Relaxed point defects in LiGdO2 (Pnma)

Each is one defect in a periodic cell, named by the atoms that it adds and removes. Nearby atoms may have rearranged, and its site needn't be the most stable one. Unless it was free, the lattice is the bulk crystal's, which may come from another functional.

One interstitial H atom (Gd8HLi8O16, net moment 1 μB), relaxed in r2SCAN with the lattice free:
33
Lattice="-11.5339 -0.0002 -5.3531 11.4973 -3.4371 0.0774 -22.9946 -0.0002 -0.1546" pbc="T T T"
Li -22.344 -2.733 -5.013
Gd -18.809 -2.49 -4.998
Gd -7.311 -2.703 -4.921
Li -10.847 -2.459 -4.936
O -14.911 -2.611 -4.362
O -3.414 -2.582 -4.284
O -23.305 -0.878 -4.18
O -11.886 -0.878 -4.106
O -20.792 -2.757 -3.966
O -17.326 -0.878 -4.04
O -6.082 -0.878 -4.006
O -9.295 -2.436 -3.889
Li -16.42 -2.526 -3.216
Li -4.923 -2.667 -3.138
Gd -13.11 -2.585 -3.025
Gd -1.612 -2.607 -2.948
Gd -21.405 -0.878 -2.85
Gd -9.881 -0.878 -2.391
Li -18.01 -0.878 -2.21
Li -6.455 -0.878 -2.137
O -13.845 -0.878 -1.723
O -2.318 -0.878 -1.671
O -11.205 -2.629 -1.519
O -16.968 -2.584 -1.38
O 0.292 -2.564 -1.442
O -5.47 -2.608 -1.303
O -8.026 -0.878 -1.092
O -19.81 -0.878 -1.018
Li -12.281 -0.878 -0.64
Li -0.734 -0.878 -0.645
Gd -15.641 -0.878 -0.342
Gd -4.077 -0.878 -0.288
H 2.529 -0.877 -0.138
